Relaxed crystal structures

Sr2CuTeO6 (I4/m), relaxed in PBE:
{"group": "I4/m", "cell": {"a": 5.464, "c": 8.759}, "sites": [["Sr", "4d", 0, 0.5, 0.25], ["Cu", "2a", 0, 0, 0], ["Te", "2b", 0, 0, 0.5], ["O", "4e", 0, 0, 0.2777], ["O", "8h", 0.1935, 0.3094, 0]]}

CdMoTeO6 (P-421m), relaxed in PBE:
{"group": "P-42_1m", "cell": {"a": 5.346, "c": 9.468}, "sites": [["Cd", "2a", 0, 0, 0], ["Te", "2c", 0, 0.5, 0.2513], ["Mo", "2c", 0, 0.5, 0.6898], ["O", "4e", 0.1914, 0.6914, 0.1193], ["O", "4e", 0.2164, 0.7164, 0.7873], ["O", "4e", 0.3185, 0.8185, 0.4198]]}

SiOTe (R-3), relaxed in PBE:
{"group": "R-3", "cell": {"a": 14.285, "c": 9.156}, "sites": [["Si", "18f", 0.2325, 0.1292, 0.0645], ["O", "18f", 0.1539, 0.1828, 0.0545], ["Te", "18f", 0.2386, 0.069, 0.3214]]}

Ge3B4O8Te4 (I-4), relaxed in PBE:
{"group": "I-4", "cell": {"a": 7.434, "c": 22.231}, "sites": [["Ge", "2d", 0, 0.5, 0.75], ["Ge", "4f", 0, 0.5, 0.8989], ["B", "8g", 0.2184, 0.9371, 0.0181], ["O", "8g", 0.1868, 0.119, 0.015], ["O", "8g", 0.3551, 0.8702, 0.0524], ["Te", "8g", 0.3391, 0.2168, 0.1738]]}

Ge5B2O7Te6 (C2), relaxed in PBE:
{"group": "I2", "cell": {"a": 8.687, "b": 18.027, "c": 10.042, "beta": 97.62}, "sites": [["Ge", "4c", 0.2075, 0.0759, 0.9509], ["Ge", "4c", 0.0867, 0.927, 0.1872], ["Ge", "2b", 0.5, 0.1875, 0], ["Te", "4c", 0.3383, 0.0006, 0.1587], ["Te", "4c", 0.1388, 0.0024, 0.7278], ["Te", "2a", 0, 0.1731, 0], ["Te", "2a", 0, 0.8299, 0], ["O", "4c", 0.3633, 0.1324, 0.8987], ["O", "4c", 0.1591, 0.8667, 0.3248], ["O", "4c", 0.4074, 0.2472, 0.1068], ["O", "2b", 0.5, 0.3569, 0], ["B", "4c", 0.4181, 0.3233, 0.0941]]}

Ge5B2O7Te6 (P1), relaxed in PBE:
{"group": "P1", "cell": {"a": 9.154, "b": 10.051, "c": 11.022, "alpha": 60.77, "beta": 64.71, "gamma": 69.22}, "sites": [["Ge", "1a", 0.0737, 0.9872, 0.7616], ["Ge", "1a", 0.999, 0.7054, 0.1683], ["Ge", "1a", 0.7251, 0.1092, 0.0585], ["Ge", "1a", 0.1755, 0.0706, 1.019], ["Ge", "1a", 0.3291, 0.1971, 0.1519], ["Te", "1a", 0.8946, 0.2538, 0.0797], ["Te", "1a", 0.0942, 0.6902, 0.9157], ["Te", "1a", 0.2012, 0.7883, 0.2177], ["Te", "1a", 0.7798, 0.158, 0.7888], ["Te", "1a", 0.6918, 0.8305, 0.2602], ["Te", "1a", 0.3004, 0.0997, 0.7488], ["O", "1a", 0.1519, 0.9761, 0.5844], ["O", "1a", 0.993, 0.5092, 0.3097], ["O", "1a", 0.526, 0.2311, 0.104], ["O", "1a", 0.3249, 0.153, 1.0177], ["O", "1a", 0.2729, 0.0496, 0.3317], ["O", "1a", 0.1868, 0.3696, 0.1639], ["O", "1a", 0.0858, 0.2426, 0.4293], ["B", "1a", 0.1691, 0.0916, 0.4478], ["B", "1a", 0.0899, 0.3736, 0.2996]]}

Ge5O3(BO3)2Te4 (C2), relaxed in PBE:
{"group": "I2", "cell": {"a": 7.794, "b": 23.358, "c": 8.035, "beta": 91.75}, "sites": [["Ge", "4c", 0.173, 0, 0.952], ["Ge", "2b", 0.5, 0.0819, 0], ["Ge", "2b", 0.5, 0.2232, 0], ["Ge", "2b", 0.5, 0.3642, 0], ["Te", "4c", 0.3617, 0.1503, 0.2079], ["Te", "4c", 0.7071, 0.2948, 0.1561], ["B", "4c", 0.0801, 0.9411, 0.2371], ["O", "2a", 0, 0.0475, 0], ["O", "4c", 0.3574, 0.034, 0.8845], ["O", "4c", 0.2115, 0.959, 0.1367], ["O", "4c", 0.9066, 0.9535, 0.2095], ["O", "4c", 0.13, 0.9085, 0.3718]]}

Ge3B4O8Te4 (P1), relaxed in PBE:
{"group": "P1", "cell": {"a": 8.126, "b": 7.87, "c": 10.881, "alpha": 96.39, "beta": 92.65, "gamma": 51.75}, "sites": [["Ge", "1a", 0.7539, 0.88, 0.3911], ["Ge", "1a", 0.6284, 0.0313, 0.1077], ["Ge", "1a", 0.8866, 0.7343, 0.676], ["Te", "1a", 0.7659, 0.1565, 0.2839], ["Te", "1a", 0.5962, 0.7729, 0.2116], ["Te", "1a", 0.1237, 0.576, 0.478], ["Te", "1a", 0.5196, 1.0331, 0.5943], ["B", "1a", 0.0467, 0.1307, 0.9446], ["B", "1a", 0.2476, 0.26, 0.9819], ["B", "1a", 0.9819, 0.4078, 0.8285], ["B", "1a", 0.9166, 0.9135, 0.9103], ["O", "1a", -0.0034, 0.0056, -0.0215], ["O", "1a", 0.2069, 0.1187, 1.0053], ["O", "1a", 0.9345, 0.2743, 0.8567], ["O", "1a", 0.1381, 0.4009, 0.892], ["O", "1a", 0.3937, 0.2634, 1.0459], ["O", "1a", 0.874, 0.5383, 0.737], ["O", "1a", 0.779, 0.8955, 0.9638], ["O", "1a", 0.9841, 0.8345, 0.7893]]}

Ge3B4O8S4 (P1), relaxed in PBE:
{"group": "P1", "cell": {"a": 8.159, "b": 8.025, "c": 9.854, "alpha": 90.94, "beta": 88.75, "gamma": 54.44}, "sites": [["Ge", "1a", 0.7539, 0.88, 0.3911], ["Ge", "1a", 0.6373, 0.014, 0.1139], ["Ge", "1a", 0.8946, 0.7287, 0.663], ["S", "1a", 0.7507, 0.1201, 0.2721], ["S", "1a", 0.6164, 0.7932, 0.2336], ["S", "1a", 0.0603, 0.626, 0.4618], ["S", "1a", 0.5898, 0.9825, 0.5956], ["B", "1a", 0.0813, 0.0896, 0.9409], ["B", "1a", 0.2675, 0.2302, 0.9817], ["B", "1a", 0.9961, 0.3913, 0.8276], ["B", "1a", 0.9435, 0.8859, 0.9025], ["O", "1a", 0.0411, -0.0478, -0.027], ["O", "1a", 0.2385, 0.0782, 1.0026], ["O", "1a", 0.9617, 0.2443, 0.8525], ["O", "1a", 0.1456, 0.3876, 0.8952], ["O", "1a", 0.4144, 0.23, 1.0452], ["O", "1a", 0.8799, 0.5348, 0.7352], ["O", "1a", 0.7877, 0.888, 0.9611], ["O", "1a", 1.0099, 0.8098, 0.7716]]}

Ge5O3(BO3)2Te4 (P1), relaxed in PBE:
{"group": "P1", "cell": {"a": 9.33, "b": 10.151, "c": 9.826, "alpha": 65.16, "beta": 62.11, "gamma": 65.37}, "sites": [["Ge", "1a", 0.0737, 0.9872, 0.7616], ["Ge", "1a", 0.0016, 0.7293, 0.1539], ["Ge", "1a", 0.726, 0.1159, 0.0171], ["Ge", "1a", 0.1311, 0.0873, 0.9953], ["Ge", "1a", 0.3257, 0.2194, 0.0806], ["Te", "1a", 0.8378, 0.2847, 0.0618], ["Te", "1a", 0.1376, 0.6993, 0.8647], ["Te", "1a", 0.1734, 0.8316, 0.2154], ["O", "1a", 0.8542, 0.0873, 0.8218], ["Te", "1a", 0.678, 0.8647, 0.2384], ["O", "1a", 0.1851, 0.0635, 0.805], ["O", "1a", 0.1592, 0.0177, 0.5504], ["O", "1a", 0.0057, 0.5451, 0.3008], ["O", "1a", 0.5295, 0.2416, 0.9939], ["O", "1a", 0.2896, 0.1733, 0.9482], ["O", "1a", 0.2874, 0.0853, 0.2739], ["O", "1a", 0.181, 0.3943, 0.1187], ["O", "1a", 0.0969, 0.2821, 0.408], ["B", "1a", 0.1787, 0.1319, 0.412], ["B", "1a", 0.096, 0.4065, 0.2746]]}
